Relaxed structures from a DFT study of Cl substituting for Ru at the Σ3 (112)[1-10] symmetric tilt grain boundary in CsCl-type RuAl

They can include metastable forms and reference structures, such as a clean host or a free molecule. Learned potentials proposed many of the starting structures, and made any amorphous part.

A bicrystal and its third vector (Al88ClRu87), relaxed in r2SCAN:
176
Lattice="8.4373 5.1668 -0.0024 -8.4373 5.1668 -0.0024 0 -0.0125 27.1033" pbc="T T T"
Al 1.047 0.954 0.001
Ru -3.164 3.52 0
Ru 1.055 3.519 0
Ru 5.273 3.517 0.004
Al -3.164 6.121 -0.004
Al 1.062 6.12 0.001
Ru 1.054 8.685 0
Ru -5.277 5.134 1.254
Ru -1.052 5.134 1.254
Ru 3.169 5.136 1.259
Ru 7.377 5.136 1.262
Al -1.053 2.57 1.362
Al 3.162 2.573 1.364
Al -1.054 7.74 1.364
Al 3.162 7.737 1.359
Ru 5.273 6.839 2.448
Ru 1.053 1.68 2.458
Al -3.164 4.265 2.516
Al 1.058 4.269 2.518
Al 5.273 4.262 2.526
Ru -3.164 6.842 2.452
Ru 1.055 6.846 2.458
Al 1.05 9.436 2.519
Ru 3.162 3.449 3.741
Ru -5.278 3.454 3.733
Ru -1.051 3.454 3.733
Al -5.276 6.042 3.743
Al -1.053 6.042 3.746
Al 3.165 6.041 3.749
Ru -1.053 8.616 3.741
Al -1.057 0.874 3.751
Al -3.164 2.557 4.889
Al 1.051 2.575 4.929
Ru -7.386 5.165 4.938
Ru -3.164 5.157 4.924
Ru 1.058 5.165 4.935
Ru 5.273 5.154 4.941
Al -3.164 7.736 4.923
Al 1.058 7.741 4.929
Ru -1.059 1.737 6.173
Al -5.28 4.33 6.167
Al -1.049 4.33 6.166
Al 3.166 4.319 6.178
Ru -5.277 6.907 6.164
Ru -1.052 6.907 6.166
Ru 3.167 6.904 6.171
Al -1.058 9.486 6.179
Ru -3.164 3.406 7.306
Al -3.164 5.997 7.343
Al 1.053 0.865 7.374
Ru 5.273 3.414 7.379
Ru 1.043 3.451 7.377
Al 1.055 6.031 7.374
Al 5.273 5.988 7.369
Ru 1.066 8.617 7.377
Al -1.078 2.614 8.613
Al 3.135 2.608 8.617
Ru -5.272 5.191 8.614
Ru -1.057 5.191 8.616
Ru 3.16 5.176 8.612
Ru 7.385 5.176 8.612
Al -1.027 7.774 8.617
Al 3.187 7.78 8.61
Al -3.164 4.244 9.624
Ru 0.992 1.76 9.804
Al 1.044 4.324 9.824
Al 5.273 4.283 9.788
Ru -3.164 6.873 9.789
Ru 1.117 6.927 9.803
Ru 5.273 6.874 9.81
Al 1.065 9.491 9.824
Al -1.06 0.873 11.048
Al 3.169 6.04 11.045
Al -5.381 6.12 10.962
Al -0.947 6.12 10.964
Ru -5.212 3.496 11.137
Ru -1.117 3.495 11.137
Ru 3.166 3.468 11.099
Ru -1.058 8.634 11.099
Al -3.164 2.3 12.228
Al 1.023 2.635 12.18
Al -3.164 7.692 12.193
Al 1.086 7.802 12.18
Ru 5.273 5.06 12.296
Ru -7.362 5.236 12.304
Ru 1.034 5.236 12.306
Cl -3.163 4.723 12.356
Ru -1.054 1.648 13.572
Al 3.136 4.217 13.568
Ru -5.346 6.83 13.558
Ru -0.983 6.83 13.56
Ru 3.163 6.815 13.569
Al -1.027 9.384 13.568
Al -5.433 4.186 13.677
Al -0.894 4.186 13.676
Ru -3.164 5.23 14.716
Ru 5.273 5.203 14.812
Al -3.164 2.607 14.949
Al 1.071 2.573 14.936
Ru -7.421 5.187 14.879
Ru 1.093 5.187 14.881
Al 1.038 7.74 14.935
Al -3.164 7.772 14.897
Ru 3.172 3.466 16.03
Ru -1.063 8.633 16.03
Al -1.071 0.88 16.102
Ru -5.289 3.449 16.053
Ru -1.039 3.449 16.053
Al -5.263 6.032 16.068
Al -1.065 6.032 16.07
Al 3.18 6.047 16.1
Al -3.164 4.306 17.24
Ru 1.065 1.692 17.314
Al 1.06 4.269 17.329
Al 5.273 4.277 17.306
Ru -3.164 6.86 17.273
Ru 1.044 6.859 17.314
Ru 5.273 6.873 17.319
Al 1.049 9.436 17.329
Al -1.046 2.573 18.503
Al 3.175 2.572 18.487
Ru -5.273 5.148 18.497
Ru -1.055 5.148 18.499
Ru 3.168 5.151 18.507
Ru 7.379 5.151 18.507
Al -1.066 7.739 18.487
Al 3.155 7.74 18.501
Al 1.053 0.827 19.741
Ru -3.164 3.423 19.716
Ru 1.06 3.41 19.743
Ru 5.273 3.412 19.731
Al -3.164 6.003 19.72
Al 1.056 5.993 19.741
Al 5.273 5.995 19.746
Ru 1.049 8.577 19.744
Ru -1.056 1.716 20.941
Al -5.272 4.299 20.936
Al -1.056 4.299 20.936
Al 3.168 4.3 20.937
Ru -5.273 6.882 20.93
Ru -1.056 6.882 20.932
Ru 3.165 6.883 20.938
Al -1.059 9.467 20.937
Al 1.054 2.547 22.185
Al -3.164 2.557 22.174
Ru -7.382 5.139 22.174
Ru -3.164 5.145 22.167
Ru 1.054 5.139 22.172
Ru 5.273 5.146 22.177
Al -3.164 7.721 22.176
Al 1.055 7.714 22.185
Al -1.054 0.853 23.363
Ru -5.273 3.433 23.368
Ru -1.055 3.433 23.368
Ru 3.164 3.43 23.366
Al -5.273 6.021 23.353
Al -1.055 6.021 23.355
Al 3.163 6.019 23.361
Ru -1.055 8.597 23.366
Ru 1.056 1.655 24.648
Al -3.164 4.249 24.586
Al 1.057 4.245 24.586
Al 5.273 4.247 24.589
Ru -3.164 6.825 24.645
Ru 1.053 6.822 24.648
Ru 5.273 6.827 24.642
Al 1.052 9.411 24.586
Al -1.055 2.548 25.743
Al 3.164 2.548 25.74
Al -1.055 7.715 25.74
Al 3.164 7.715 25.74
Ru -5.277 5.113 25.85
Ru -1.052 5.112 25.85
Ru 3.165 5.109 25.847
Ru 7.381 5.109 25.849
Al 5.273 6.108 27.094

A bicrystal and its third vector (Al44ClRu43), relaxed in r2SCAN:
88
Lattice="4.2186 5.1668 -0.0059 -4.2186 5.1668 -0.0061 0.0008 -0.0313 27.1422" pbc="T T T"
Ru 1.054 3.516 -0.004
Al -3.164 6.117 -0.007
Ru 1.054 8.683 -0.008
Ru -1.051 5.135 1.258
Ru 3.16 5.135 1.252
Al -1.054 2.571 1.363
Al -1.056 7.737 1.351
Ru 1.054 6.84 2.445
Ru 1.054 1.678 2.454
Al -3.164 4.267 2.516
Al 1.054 4.264 2.515
Ru -1.056 3.45 3.737
Al -1.055 6.04 3.738
Al 3.163 6.04 3.744
Ru -1.054 8.617 3.725
Al 1.054 2.572 4.926
Ru -3.164 5.157 4.935
Ru 1.054 5.154 4.926
Al 1.054 7.723 4.891
Ru -1.057 1.738 6.17
Al -1.043 4.326 6.177
Al 3.152 4.326 6.172
Ru -1.053 6.905 6.158
Ru 1.055 8.579 7.313
Ru 1.054 3.43 7.378
Al -3.164 6.016 7.364
Al 1.054 5.991 7.352
Al -1.042 2.614 8.615
Ru -1.062 5.186 8.615
Ru 3.171 5.186 8.621
Al -1.068 7.78 8.602
Al -3.164 4.27 9.656
Al 1.054 4.31 9.816
Ru 1.055 6.916 9.762
Ru 1.054 1.732 9.851
Al -0.966 6.086 10.981
Al 3.077 6.086 10.988
Ru -1.073 3.468 11.133
Ru -1.037 8.634 11.12
Al 1.055 2.596 12.24
Al 1.054 7.564 12.166
Ru 1.056 5.148 12.31
Cl -3.157 4.791 12.448
Ru -1.137 1.656 13.59
Ru -0.969 6.823 13.578
Al -0.894 4.17 13.709
Al 3.008 4.17 13.702
Ru -3.162 5.173 14.771
Al 1.056 2.534 14.964
Ru 1.057 5.16 14.95
Al 1.056 7.727 14.956
Ru -1.044 3.401 16.097
Al -1.068 5.988 16.105
Al 3.181 5.988 16.111
Ru -1.063 8.568 16.085
Ru 1.056 1.639 17.329
Al -3.162 4.255 17.287
Al 1.056 4.222 17.366
Ru 1.056 6.83 17.356
Al -1.039 2.525 18.538
Ru -1.054 5.104 18.533
Ru 3.166 5.104 18.539
Al -1.068 7.692 18.526
Ru 1.056 8.54 19.749
Ru 1.056 3.369 19.779
Al 1.056 5.95 19.78
Al -3.163 5.956 19.759
Ru -1.054 1.675 20.975
Al -1.056 4.258 20.976
Al 3.168 4.258 20.97
Ru -1.053 6.842 20.963
Al 1.056 2.508 22.219
Ru -3.163 5.1 22.207
Ru 1.056 5.1 22.208
Al 1.056 7.678 22.207
Ru -1.054 3.389 23.406
Al -1.052 5.978 23.387
Al 3.165 5.978 23.393
Ru -1.052 8.556 23.394
Al -3.163 4.204 24.624
Al 1.056 4.206 24.622
Ru 1.056 1.615 24.681
Ru 1.056 6.783 24.677
Al -1.054 2.506 25.78
Al -1.053 7.673 25.768
Ru -1.055 5.069 25.887
Ru 3.167 5.069 25.881
Al 1.055 6.086 27.128
